Relaxed surfaces of YMo6Se8 (R-3)

Miller indices refer to the conventional cell with roughly a = 9.5 Å, c = 11.8 Å. A slab's termination, or an adsorbate's site, needn't be the most stable one. Unless it was free, the lattice is the bulk crystal's, which may come from another functional.

A (10-11) slab with OH added as an adsorbate (1 H, 24 Mo, 1 O, 32 Se and 4 Y atoms), relaxed in RPBE with the first 45 atoms held:
62
Lattice="6.8364 0 0 0.0929 13.6724 0 0 0 28.9721" pbc="T T F"
Se 2.765 11.808 7.108
Se 2.678 5.112 7.224
Se 1.768 1.866 7.692
Se 1.737 8.381 7.943
Mo 3.925 3.051 8.045
Se 6.052 10.945 8.006
Mo 3.86 9.69 8.077
Se 6.082 4.365 8.162
Y 0.665 13.236 8.248
Se 5.031 0.887 8.83
Se 5.156 7.692 8.915
Mo 1.695 3.878 9.266
Mo 1.728 10.581 9.28
Mo 3.992 5.241 9.426
Mo 4.038 12.077 9.426
Mo 2.937 1.641 10.21
Mo 2.984 8.477 10.21
Mo 5.268 3.053 10.336
Mo 5.315 9.889 10.336
Se 1.767 6.014 10.713
Se 1.813 12.85 10.713
Se 0.904 2.558 11.539
Se 0.95 9.394 11.539
Mo 3.088 3.971 11.621
Se 5.286 5.25 11.615
Mo 3.135 10.807 11.621
Se 5.332 12.086 11.615
Se 4.365 1.737 12.384
Se 4.412 8.573 12.384
Y 0.046 0.046 13.236
Y 0.093 6.882 13.236
Se 2.61 5.191 14.088
Se 2.657 12.028 14.088
Se 1.69 1.678 14.857
Mo 3.887 2.957 14.852
Se 6.072 4.371 14.933
Se 1.736 8.515 14.857
Mo 3.934 9.794 14.852
Se 6.118 11.207 14.933
Se 5.209 0.915 15.759
Se 5.255 7.751 15.759
Mo 1.708 3.876 16.136
Mo 1.754 10.712 16.136
Mo 4.038 5.287 16.262
Mo 4.085 12.123 16.262
Mo 2.972 1.672 17.031
Mo 3.028 8.542 17.052
Mo 5.274 3.068 17.195
Mo 5.331 9.962 17.187
Se 1.849 6.058 17.596
Se 1.919 12.898 17.582
Se 0.909 2.593 18.325
Mo 3.068 3.932 18.413
Se 0.989 9.64 18.403
Mo 3.214 10.89 18.41
Se 5.333 12.188 18.524
Se 5.221 5.219 18.58
Se 4.286 1.858 19.245
Se 4.31 8.728 19.322
Y 6.836 7.295 19.516
O 0.544 7.063 21.417
H 0.788 6.962 22.343

A (10-11) slab (24 Mo, 32 Se and 4 Y atoms), relaxed in RPBE with the first 45 atoms held:
60
Lattice="6.8364 0 0 0.0929 13.6724 0 0 0 28.9721" pbc="T T F"
Se 2.765 11.808 7.108
Se 2.678 5.112 7.224
Se 1.768 1.866 7.692
Se 1.737 8.381 7.943
Mo 3.925 3.051 8.045
Se 6.052 10.945 8.006
Mo 3.86 9.69 8.077
Se 6.082 4.365 8.162
Y 0.665 13.236 8.248
Se 5.031 0.887 8.83
Se 5.156 7.692 8.915
Mo 1.695 3.878 9.266
Mo 1.728 10.581 9.28
Mo 3.992 5.241 9.426
Mo 4.038 12.077 9.426
Mo 2.937 1.641 10.21
Mo 2.984 8.477 10.21
Mo 5.268 3.053 10.336
Mo 5.315 9.889 10.336
Se 1.767 6.014 10.713
Se 1.813 12.85 10.713
Se 0.904 2.558 11.539
Se 0.95 9.394 11.539
Mo 3.088 3.971 11.621
Se 5.286 5.25 11.615
Mo 3.135 10.807 11.621
Se 5.332 12.086 11.615
Se 4.365 1.737 12.384
Se 4.412 8.573 12.384
Y 0.046 0.046 13.236
Y 0.093 6.882 13.236
Se 2.61 5.191 14.088
Se 2.657 12.028 14.088
Se 1.69 1.678 14.857
Mo 3.887 2.957 14.852
Se 6.072 4.371 14.933
Se 1.736 8.515 14.857
Mo 3.934 9.794 14.852
Se 6.118 11.207 14.933
Se 5.209 0.915 15.759
Se 5.255 7.751 15.759
Mo 1.708 3.876 16.136
Mo 1.754 10.712 16.136
Mo 4.038 5.287 16.262
Mo 4.085 12.123 16.262
Mo 2.961 1.651 17.013
Mo 3.037 8.566 17.09
Mo 5.264 3.038 17.203
Mo 5.347 10.033 17.199
Se 1.9 12.908 17.547
Se 1.953 6.046 17.654
Y 6.4 7.366 18.232
Se 0.884 2.54 18.292
Mo 3.041 3.859 18.416
Mo 3.209 10.932 18.403
Se 1.015 9.668 18.48
Se 5.333 12.237 18.528
Se 5.197 5.054 18.768
Se 4.269 1.783 19.226
Se 4.327 8.825 19.388
